Relaxed structures from a DFT study of one CO molecule in amorphous SiO2 of low density

They can include metastable forms, forms that only their symmetry keeps from distorting, and reference structures, such as a clean host or a free molecule. Many lattices were held, and may come from another functional. Learned potentials proposed many of the starting structures, and made any amorphous part.

A cell of the film with one added CO (1 C, 73 O and 36 Si atoms), relaxed in r2SCAN+rVV10:
110
Lattice="12.318 -0.1508 -0.2036 -0.1481 12.188 0.2682 -0.2065 0.2695 12.4608" pbc="T T T"
O 3.637 2.744 0.294
O 5.885 11.707 0.327
Si 11.788 1.93 0.433
O 5.241 9.153 0.44
O 9.293 11.193 0.506
Si 12.051 7.135 0.586
O 1.075 2.349 0.732
O 6.143 2.015 0.824
O 10.889 3.188 0.839
O 3.436 11.035 0.83
Si 5.071 3.234 0.863
Si 10.45 4.713 1.018
O 11.816 5.595 1.029
Si 4.278 7.992 1.044
Si 10.818 11.351 1.057
O 11.303 0.665 1.341
O 5.171 6.965 1.878
O 0 8.12 2.119
O 3.231 8.737 2.052
Si 2.854 10.32 2.158
O 11.06 10.264 2.223
O 1.257 10.468 2.167
O 4.941 3.708 2.386
O 9.613 4.841 2.385
Si 0.074 9.564 2.794
O 7.561 6.515 2.852
Si 6.018 6.876 3.24
O 7.552 12.116 3.281
Si 8.42 5.228 3.374
C 6.717 0.258 3.476
O 7.371 3.986 3.536
O 3.423 10.99 3.51
Si 5.75 4.071 3.733
O 5.433 5.624 4.111
O 5.924 8.247 4.101
O 0.357 9.25 4.344
O 3.51 1.014 4.672
O 9.085 5.642 4.792
O 5.263 3.068 4.875
Si 3.093 11.614 4.968
O 1.55 11.299 5.419
Si 4.288 2.051 5.641
O 9.959 8.073 5.592
Si 6.345 8.496 5.659
Si 0.969 9.803 5.733
Si 8.968 6.8 5.894
O 7.071 9.932 5.863
O 7.423 7.329 6.009
O 4.034 10.855 6.06
O 2.258 8.958 6.304
O 3.192 2.936 6.454
O 9.591 10.551 6.452
O 7.682 0.137 6.617
O 5.193 1.142 6.615
O 4.976 8.464 6.555
O 12.041 9.585 6.559
Si 10.475 9.197 6.673
Si 3.725 9.468 6.858
Si 8.042 10.773 6.862
O 9.435 6.189 7.333
Si 6.427 0.67 7.513
Si 2.903 3.035 8.037
O 10.182 8.547 8.141
O 7.921 10.223 8.386
O 1.889 1.855 8.461
O 6.812 1.929 8.474
O 2.261 4.451 8.528
O 3.631 9.707 8.452
Si 9.385 7.199 8.602
O 4.326 2.815 8.764
O 5.822 11.621 8.759
O 7.796 7.409 8.87
Si 5.754 2.647 9.474
Si 6.779 10.523 9.494
O 2.182 11.609 9.54
Si 1.606 0.804 9.645
O 0.023 0.45 9.667
Si 3.069 10.308 9.841
O 6.129 9.101 9.916
O 6.316 4.083 9.977
Si 2.38 5.026 10.047
O 10.011 6.678 9.997
O 1.876 6.551 10.205
Si 6.958 7.747 10.208
O 3.927 5.01 10.42
O 9.637 12.265 10.482
O 5.911 6.619 10.622
O 2.203 9.154 10.574
Si 11.31 0.358 10.678
O 5.46 1.716 10.765
Si 5.442 5.122 10.882
O 4.223 10.831 10.857
O 7.404 11.067 10.87
O 2.062 1.439 11.081
O 1.62 4.041 11.092
O 11.31 1.848 11.33
Si 2.042 7.728 11.309
O 8.062 7.82 11.404
Si 9.451 6.991 11.5
Si 8.462 12.041 11.582
O 7.857 1.235 11.723
Si 2.004 2.767 12.036
Si 6.28 1.271 12.086
O 0.733 7.734 12.224
O 11.53 11.486 12.151
O 9.312 5.565 12.272
O 3.311 7.479 12.303
O 10.491 7.92 12.314
O 5.491 4.714 12.443
Si 4.553 10.898 12.432

A cell of the film with one added CO (1 C, 73 O and 36 Si atoms), relaxed in r2SCAN+rVV10:
110
Lattice="12.318 -0.1508 -0.2036 -0.1481 12.188 0.2682 -0.2065 0.2695 12.4608" pbc="T T T"
O 3.627 2.76 0.3
O 5.876 11.705 0.321
Si 11.786 1.928 0.444
O 5.239 9.151 0.456
O 9.292 11.208 0.513
Si 12.052 7.122 0.592
O 1.07 2.369 0.74
O 6.131 2.013 0.822
O 3.427 11.027 0.832
Si 5.067 3.236 0.865
O 10.874 3.176 0.855
Si 10.439 4.704 1.022
O 11.81 5.58 1.03
Si 4.271 7.985 1.047
Si 10.823 11.346 1.057
O 11.319 0.654 1.349
O 5.169 6.958 1.877
O 0.001 8.1 2.131
O 3.226 8.727 2.059
O 11.056 10.248 2.215
Si 2.849 10.31 2.161
O 1.252 10.456 2.171
O 4.942 3.701 2.391
O 9.605 4.843 2.389
C 2.26 5.388 2.518
Si 0.069 9.55 2.796
O 7.553 6.514 2.862
Si 6.009 6.872 3.244
O 2.003 4.762 3.429
Si 8.416 5.229 3.383
O 7.368 3.988 3.55
O 3.417 10.985 3.512
Si 5.748 4.066 3.74
O 5.419 5.619 4.112
O 5.911 8.239 4.109
O 0.346 9.244 4.349
O 3.52 1.004 4.67
O 9.085 5.645 4.798
O 5.26 3.057 4.878
Si 3.085 11.606 4.971
O 1.541 11.297 5.419
Si 4.279 2.049 5.648
O 9.95 8.077 5.598
Si 6.335 8.492 5.665
Si 0.959 9.801 5.736
Si 8.962 6.801 5.901
O 7.061 9.926 5.87
O 7.415 7.325 6.013
O 4.024 10.848 6.064
O 2.247 8.955 6.307
O 3.179 2.932 6.453
O 9.58 10.553 6.455
O 7.669 0.136 6.622
O 5.181 1.138 6.624
O 4.965 8.457 6.562
O 12.032 9.591 6.562
Si 10.465 9.201 6.678
Si 3.714 9.462 6.863
Si 8.03 10.773 6.864
O 9.432 6.191 7.339
Si 6.418 0.669 7.521
Si 2.897 3.042 8.038
O 10.177 8.551 8.147
O 7.914 10.224 8.39
O 1.882 1.866 8.471
O 6.805 1.931 8.477
O 2.259 4.46 8.526
O 3.619 9.706 8.456
Si 9.383 7.202 8.608
O 4.323 2.826 8.758
O 5.816 11.623 8.773
O 7.793 7.409 8.877
Si 5.747 2.651 9.476
Si 6.776 10.523 9.502
O 2.185 11.621 9.545
O 0.021 0.454 9.671
Si 1.603 0.811 9.652
Si 3.057 10.308 9.845
O 6.127 9.101 9.924
O 6.311 4.084 9.983
Si 2.375 5.033 10.047
O 10.01 6.679 10.003
O 1.873 6.558 10.2
Si 6.955 7.747 10.215
O 3.921 5.011 10.427
O 9.634 12.271 10.486
O 5.907 6.62 10.626
O 2.174 9.162 10.571
Si 11.307 0.359 10.681
O 5.445 1.719 10.765
Si 5.437 5.123 10.887
O 4.214 10.815 10.864
O 7.408 11.061 10.877
O 2.054 1.447 11.09
O 1.611 4.049 11.09
O 11.309 1.845 11.341
Si 2.035 7.734 11.307
O 8.06 7.817 11.412
Si 9.448 6.987 11.506
Si 8.458 12.046 11.585
O 7.843 1.237 11.717
Si 1.996 2.78 12.039
Si 6.267 1.269 12.084
O 11.527 11.479 12.147
O 0.73 7.726 12.228
O 9.306 5.556 12.272
O 3.317 7.496 12.285
O 10.489 7.91 12.327
O 5.49 4.717 12.448
Si 4.547 10.889 12.438

A cell of the film with one added CO (1 C, 73 O and 36 Si atoms), relaxed in r2SCAN+rVV10:
110
Lattice="12.318 -0.1508 -0.2036 -0.1481 12.188 0.2682 -0.2065 0.2695 12.4608" pbc="T T T"
O 3.631 2.747 0.292
O 5.882 11.703 0.325
Si 11.787 1.926 0.437
O 5.237 9.147 0.439
O 9.292 11.197 0.504
Si 12.05 7.122 0.59
O 1.071 2.355 0.732
O 6.135 2.014 0.828
O 3.432 11.03 0.831
Si 5.065 3.233 0.864
O 10.878 3.173 0.855
Si 10.446 4.703 1.02
O 11.815 5.58 1.029
Si 4.275 7.987 1.044
Si 10.821 11.342 1.049
O 11.316 0.651 1.341
O 5.167 6.96 1.879
O 0.001 8.105 2.125
O 3.228 8.73 2.053
Si 2.851 10.313 2.158
O 11.057 10.251 2.213
O 1.254 10.459 2.165
O 4.93 3.708 2.387
O 9.605 4.844 2.382
Si 0.071 9.554 2.792
O 7.554 6.516 2.857
Si 6.011 6.873 3.244
Si 8.415 5.229 3.375
C 8.975 1.055 3.458
O 7.363 3.988 3.531
O 3.417 10.984 3.512
Si 5.744 4.069 3.731
O 9.647 1.829 3.947
O 5.425 5.621 4.114
O 5.913 8.242 4.106
O 0.35 9.25 4.345
O 3.524 1.005 4.667
O 9.08 5.64 4.793
O 5.265 3.056 4.869
Si 3.087 11.607 4.97
O 1.542 11.3 5.42
Si 4.287 2.048 5.643
O 9.952 8.073 5.591
Si 6.336 8.494 5.661
Si 0.961 9.803 5.734
Si 8.962 6.799 5.895
O 7.059 9.93 5.869
O 7.417 7.328 6.01
O 4.026 10.851 6.064
O 2.248 8.958 6.306
O 9.581 10.552 6.446
O 3.189 2.932 6.451
O 7.678 0.139 6.619
O 5.192 1.14 6.617
O 4.966 8.458 6.558
O 12.032 9.589 6.558
Si 10.466 9.198 6.671
Si 3.716 9.463 6.862
Si 8.033 10.773 6.86
O 9.432 6.189 7.333
Si 6.425 0.668 7.518
Si 2.902 3.034 8.037
O 10.175 8.55 8.139
O 7.918 10.225 8.386
O 1.888 1.854 8.461
O 6.809 1.926 8.479
O 2.261 4.451 8.524
O 3.622 9.703 8.456
Si 9.383 7.2 8.603
O 4.325 2.815 8.762
O 5.818 11.618 8.762
O 7.793 7.406 8.873
Si 5.751 2.646 9.479
Si 6.777 10.522 9.496
O 2.175 11.608 9.543
Si 1.602 0.804 9.645
O 0.018 0.456 9.662
Si 3.062 10.306 9.844
O 6.13 9.1 9.92
O 6.313 4.082 9.981
Si 2.377 5.026 10.044
O 10.012 6.679 9.996
O 1.874 6.551 10.201
Si 6.956 7.744 10.212
O 3.924 5.008 10.421
O 9.631 12.27 10.48
O 5.907 6.619 10.624
O 2.195 9.153 10.579
Si 11.304 0.359 10.674
O 5.454 1.717 10.771
Si 5.438 5.121 10.884
O 4.218 10.827 10.858
O 7.403 11.067 10.871
O 2.056 1.439 11.081
O 1.615 4.041 11.087
O 11.306 1.846 11.335
Si 2.037 7.725 11.31
O 8.061 7.812 11.408
Si 9.45 6.983 11.501
Si 8.457 12.045 11.582
O 7.85 1.237 11.725
Si 1.999 2.769 12.034
Si 6.274 1.269 12.092
O 11.526 11.479 12.14
O 0.729 7.724 12.226
O 9.315 5.552 12.266
O 3.308 7.474 12.303
O 10.489 7.909 12.322
O 5.487 4.714 12.445
Si 4.55 10.893 12.434

A cell of the film with one added CO (1 C, 73 O and 36 Si atoms), relaxed in r2SCAN+rVV10:
110
Lattice="12.318 -0.1508 -0.2036 -0.1481 12.188 0.2682 -0.2065 0.2695 12.4608" pbc="T T T"
O 5.682 4.464 0.007
O 3.609 2.781 0.317
O 5.859 11.72 0.345
Si 11.767 1.943 0.467
O 5.22 9.164 0.47
O 9.276 11.222 0.541
Si 12.027 7.135 0.612
O 6.112 2.028 0.842
O 1.051 2.386 0.762
O 10.852 3.19 0.876
Si 5.051 3.253 0.882
O 3.412 11.042 0.86
Si 10.416 4.717 1.048
O 11.784 5.593 1.049
Si 4.257 8 1.07
Si 10.807 11.36 1.083
O 11.303 0.669 1.374
O 5.157 6.975 1.9
O -0.022 8.115 2.148
O 3.214 8.742 2.084
Si 2.834 10.324 2.188
O 11.042 10.264 2.244
O 1.237 10.467 2.195
O 2.294 5.575 2.33
O 4.928 3.718 2.408
O 9.59 4.853 2.421
Si 0.053 9.562 2.82
O 7.538 6.525 2.891
C 2.127 4.814 3.158
Si 5.994 6.885 3.269
Si 8.399 5.239 3.412
O 3.4 10.997 3.54
O 7.35 3.998 3.575
Si 5.731 4.078 3.76
O 5.4 5.63 4.134
O 5.895 8.251 4.136
O 0.335 9.248 4.371
O 3.496 1.014 4.7
O 9.065 5.651 4.828
O 5.237 3.068 4.894
Si 3.065 11.616 4.999
O 1.521 11.303 5.445
O 9.93 8.083 5.627
Si 4.26 2.061 5.67
Si 6.317 8.502 5.693
Si 0.943 9.806 5.76
Si 8.941 6.808 5.93
O 7.045 9.936 5.901
O 7.395 7.333 6.041
O 4.006 10.859 6.091
O 2.231 8.963 6.333
O 3.163 2.945 6.478
O 9.565 10.561 6.483
O 7.656 0.148 6.645
O 5.17 1.153 6.642
O 4.947 8.468 6.589
O 12.015 9.593 6.585
Si 10.448 9.207 6.706
Si 3.697 9.473 6.89
Si 8.016 10.784 6.892
O 9.409 6.199 7.368
Si 6.405 0.683 7.542
Si 2.879 3.054 8.062
O 10.161 8.557 8.175
O 7.901 10.24 8.419
O 1.864 1.878 8.495
O 6.79 1.947 8.497
O 2.241 4.473 8.548
O 3.599 9.718 8.483
Si 9.361 7.211 8.636
O 4.305 2.836 8.782
O 5.802 11.639 8.796
O 7.772 7.427 8.9
Si 5.731 2.665 9.496
Si 6.759 10.54 9.527
O 2.162 11.632 9.569
O 0.001 0.468 9.694
Si 1.583 0.824 9.676
O 6.106 9.119 9.947
Si 3.039 10.323 9.871
O 6.293 4.1 10.002
O 9.982 6.685 10.031
Si 2.356 5.046 10.069
O 1.858 6.572 10.223
Si 6.931 7.763 10.237
O 3.901 5.018 10.453
O 9.616 12.281 10.512
O 5.88 6.637 10.641
O 2.163 9.175 10.603
Si 11.289 0.371 10.706
O 5.433 1.733 10.785
Si 5.417 5.138 10.906
O 4.195 10.838 10.886
O 7.389 11.076 10.905
O 2.035 1.46 11.114
O 1.588 4.062 11.109
Si 2.016 7.745 11.334
O 11.29 1.858 11.365
O 8.032 7.828 11.437
Si 9.42 6.997 11.534
Si 8.441 12.059 11.612
O 7.828 1.251 11.744
Si 6.251 1.283 12.106
Si 1.977 2.795 12.06
O 0.707 7.734 12.249
O 11.51 11.493 12.173
O 9.274 5.57 12.304
O 3.293 7.502 12.319
O 10.464 7.924 12.348
Si 4.528 10.907 12.461

A cell of the film with one added CO (1 C, 73 O and 36 Si atoms), relaxed in r2SCAN+rVV10:
110
Lattice="12.318 -0.1508 -0.2036 -0.1481 12.188 0.2682 -0.2065 0.2695 12.4608" pbc="T T T"
O 3.655 2.72 0.301
O 5.917 11.666 0.34
Si 11.807 1.905 0.426
O 5.26 9.119 0.438
O 9.308 11.167 0.497
Si 12.073 7.117 0.58
O 1.093 2.319 0.731
O 6.16 1.989 0.828
O 10.911 3.166 0.829
O 3.457 11.007 0.818
Si 5.089 3.209 0.871
Si 10.475 4.693 1.002
O 11.841 5.574 1.016
Si 4.291 7.965 1.043
Si 10.835 11.325 1.048
O 11.316 0.639 1.332
O 5.177 6.934 1.877
O 0.019 8.098 2.117
O 3.249 8.716 2.052
O 11.078 10.241 2.216
Si 2.874 10.301 2.151
O 1.277 10.448 2.162
O 4.962 3.685 2.394
O 9.633 4.827 2.365
O 7.578 6.5 2.831
Si 0.094 9.544 2.79
Si 6.04 6.86 3.23
Si 8.445 5.22 3.358
O 7.4 3.978 3.533
O 3.444 10.981 3.499
Si 5.781 4.056 3.733
O 5.462 5.611 4.112
O 5.951 8.24 4.078
O 0.377 9.238 4.342
O 3.548 1.003 4.662
O 9.119 5.653 4.766
O 5.288 3.05 4.871
Si 3.113 11.605 4.958
O 1.569 11.293 5.407
Si 4.316 2.038 5.644
O 10.008 8.074 5.578
Si 6.381 8.519 5.626
Si 0.996 9.794 5.727
O 7.102 9.957 5.823
Si 9.008 6.806 5.872
O 7.471 7.363 5.984
O 4.053 10.855 6.054
O 2.289 8.952 6.29
O 9.621 10.548 6.448
O 3.222 2.919 6.462
O 5.018 8.479 6.531
O 7.719 0.136 6.631
O 5.227 1.13 6.612
O 12.075 9.583 6.561
Si 10.507 9.195 6.669
Si 3.755 9.463 6.847
Si 8.07 10.772 6.847
C 6.114 5.087 7.095
O 9.468 6.187 7.308
Si 6.452 0.651 7.518
O 5.171 5.589 7.483
Si 2.919 3.008 8.045
O 10.203 8.541 8.133
O 3.659 9.689 8.442
O 7.932 10.189 8.36
O 1.898 1.828 8.452
O 6.824 1.895 8.5
O 2.278 4.421 8.536
Si 9.413 7.186 8.586
O 5.839 11.589 8.745
O 4.333 2.771 8.785
O 7.819 7.371 8.856
Si 5.759 2.6 9.501
Si 6.797 10.49 9.476
O 2.216 11.591 9.539
Si 1.628 0.779 9.641
O 0.047 0.415 9.664
Si 3.101 10.286 9.835
O 6.152 9.067 9.902
O 6.327 4.029 10.014
O 10.043 6.666 9.98
Si 2.399 5.004 10.052
O 1.892 6.528 10.202
Si 6.983 7.714 10.196
O 3.945 4.989 10.431
O 9.657 12.242 10.475
O 5.947 6.58 10.617
O 2.232 9.132 10.564
Si 11.33 0.331 10.671
O 5.458 1.661 10.783
Si 5.459 5.092 10.896
O 4.257 10.801 10.853
O 7.426 11.038 10.851
O 2.083 1.421 11.074
O 1.639 4.023 11.101
O 11.333 1.821 11.322
Si 2.061 7.709 11.302
O 8.091 7.799 11.387
Si 9.48 6.972 11.484
Si 8.477 12.014 11.57
O 7.868 1.205 11.715
Si 2.024 2.744 12.037
Si 6.296 1.234 12.099
O 11.547 11.457 12.144
O 9.343 5.542 12.249
O 0.752 7.726 12.218
O 3.326 7.454 12.301
O 10.513 7.901 12.308
Si 4.58 10.866 12.431
O 5.504 4.698 12.46

A cell of the film with one added CO (1 C, 73 O and 36 Si atoms), relaxed in r2SCAN+rVV10:
110
Lattice="12.318 -0.1508 -0.2036 -0.1481 12.188 0.2682 -0.2065 0.2695 12.4608" pbc="T T T"
O 3.58 2.784 0.277
O 5.831 11.735 0.307
Si 11.738 1.959 0.433
O 5.185 9.18 0.423
O 9.241 11.243 0.492
Si 12 7.153 0.578
O 1.024 2.386 0.724
O 6.078 2.042 0.816
Si 5.014 3.266 0.85
O 3.384 11.063 0.822
O 10.834 3.208 0.856
Si 10.398 4.735 1.021
O 11.766 5.613 1.023
Si 4.227 8.018 1.033
Si 10.772 11.38 1.033
O 11.27 0.683 1.336
O 5.123 6.996 1.868
O 3.179 8.762 2.041
O -0.044 8.139 2.108
Si 2.801 10.345 2.147
O 11.006 10.28 2.189
O 1.204 10.493 2.152
O 4.879 3.744 2.371
O 9.567 4.875 2.39
Si 0.02 9.588 2.775
O 7.51 6.546 2.851
Si 5.966 6.904 3.234
Si 8.365 5.254 3.371
O 7.313 4.014 3.514
O 3.365 11.012 3.503
Si 5.695 4.099 3.715
O 5.378 5.651 4.101
O 5.867 8.271 4.099
O 0.296 9.285 4.33
O 3.472 1.033 4.657
O 9.019 5.659 4.796
O 5.21 3.087 4.852
Si 3.035 11.636 4.961
O 1.49 11.328 5.413
Si 4.238 2.078 5.629
O 9.897 8.089 5.59
Si 6.285 8.52 5.657
Si 0.909 9.829 5.721
Si 8.903 6.817 5.896
O 7.013 9.954 5.864
O 7.36 7.35 6.011
O 3.975 10.88 6.055
O 2.198 8.985 6.29
O 3.138 2.96 6.436
O 9.535 10.57 6.444
O 11.983 9.605 6.548
O 7.634 0.163 6.612
O 5.148 1.172 6.602
O 4.914 8.488 6.551
Si 10.417 9.214 6.666
Si 3.663 9.492 6.851
Si 7.988 10.797 6.855
O 9.591 2.87 6.99
O 9.375 6.207 7.334
Si 6.378 0.696 7.505
C 10.084 2.801 8.01
Si 2.856 3.064 8.022
O 10.132 8.567 8.136
O 1.846 1.883 8.448
O 3.565 9.734 8.445
O 7.871 10.25 8.382
O 6.765 1.953 8.469
O 2.211 4.479 8.511
Si 9.331 7.222 8.601
O 4.283 2.85 8.739
O 5.769 11.647 8.749
O 7.743 7.439 8.868
Si 5.704 2.678 9.463
Si 6.728 10.552 9.487
O 2.114 11.635 9.535
O -0.036 0.503 9.648
Si 1.549 0.838 9.634
Si 3.007 10.337 9.834
O 6.079 9.132 9.915
O 6.268 4.114 9.963
Si 2.328 5.054 10.032
O 9.954 6.695 9.995
O 9.724 0.126 10.195
O 1.832 6.581 10.187
Si 6.903 7.775 10.205
O 3.874 5.026 10.411
O 5.849 6.649 10.608
O 2.145 9.183 10.573
Si 11.248 0.409 10.657
O 5.397 1.753 10.755
O 4.163 10.862 10.845
Si 5.389 5.149 10.869
O 7.354 11.101 10.861
O 2.007 1.472 11.07
O 1.561 4.073 11.075
O 11.251 1.887 11.332
Si 1.989 7.753 11.299
O 8.005 7.835 11.404
Si 9.395 7.007 11.499
Si 8.406 12.086 11.567
O 7.793 1.276 11.705
Si 1.947 2.802 12.023
Si 6.218 1.303 12.075
O 11.471 11.521 12.119
O 0.678 7.747 12.21
O 9.259 5.581 12.272
O 3.258 7.502 12.295
O 10.437 7.938 12.311
O 5.443 4.742 12.43
Si 4.498 10.926 12.42
